Relaxed point defects in Ti4AlN2 (Cmcm)

Each is one defect in a periodic cell, named by the atoms that it adds and removes. Nearby atoms may have rearranged, and its site needn't be the most stable one. Unless it was free, the lattice is the bulk crystal's, which may come from another functional.

One N vacancy (Al10N19Ti40), relaxed in r2SCAN:
69
Lattice="-7.7463 -5.2035 0 7.7463 -5.2035 0 0 0 10.8629" pbc="T T T"
Ti 0 -10.398 0.006
Ti -4.654 -5.199 0.001
Ti 4.654 -5.199 0.001
N -3.126 -6.581 0.646
N 3.126 -6.581 0.646
N -1.539 -1.387 0.653
N 1.539 -1.387 0.653
Ti -1.631 -7.922 1.102
Ti 1.631 -7.922 1.102
Ti -3.08 -2.674 1.119
Ti 0 -2.7 1.096
Ti 3.08 -2.674 1.119
Al 0 -9.215 2.682
Ti -3.081 -6.157 2.712
Ti 0 -6.244 2.737
Ti 3.081 -6.157 2.712
Ti -6.221 -6.126 2.722
Ti 6.221 -6.126 2.722
Al -4.631 -4.078 2.718
Al -1.519 -4.104 2.695
Al 1.519 -4.104 2.695
Al 4.631 -4.078 2.718
Ti -1.561 -7.911 4.348
Ti 1.561 -7.911 4.348
Ti -3.088 -2.692 4.322
Ti 0 -2.691 4.323
Ti 3.088 -2.692 4.322
N -3.104 -6.607 4.783
N 0 -6.623 4.802
N 3.104 -6.607 4.783
N -1.546 -1.396 4.782
N 1.546 -1.396 4.782
Ti -4.643 -5.21 5.434
Ti -1.547 -5.214 5.425
Ti 1.547 -5.214 5.425
Ti 4.643 -5.21 5.434
Ti 0 -0.005 5.452
N -1.548 -9.013 6.097
N 1.548 -9.013 6.097
N -3.093 -3.808 6.076
N 0 -3.815 6.079
N 3.093 -3.808 6.076
Ti -3.1 -7.719 6.542
Ti 3.1 -7.719 6.542
Ti -1.545 -2.521 6.533
Ti 1.545 -2.521 6.533
Ti 0 -7.719 6.558
Al -4.652 -6.334 8.142
Al 4.652 -6.334 8.142
Ti -3.102 -4.25 8.14
Ti 3.102 -4.25 8.14
Al 0 -1.124 8.138
Al -1.542 -6.333 8.173
Al 1.542 -6.333 8.173
Ti 0 -4.261 8.161
Ti -6.195 -4.248 8.167
Ti 6.195 -4.248 8.167
Ti -3.106 -7.696 9.769
Ti 0 -7.728 9.821
Ti 3.106 -7.696 9.769
Ti -1.54 -2.493 9.756
Ti 1.54 -2.493 9.756
N -1.564 -9.022 10.218
N 1.564 -9.022 10.218
N -3.097 -3.795 10.212
N 0 -3.824 10.222
N 3.097 -3.795 10.212
Ti -1.649 -5.139 10.825
Ti 1.649 -5.139 10.825
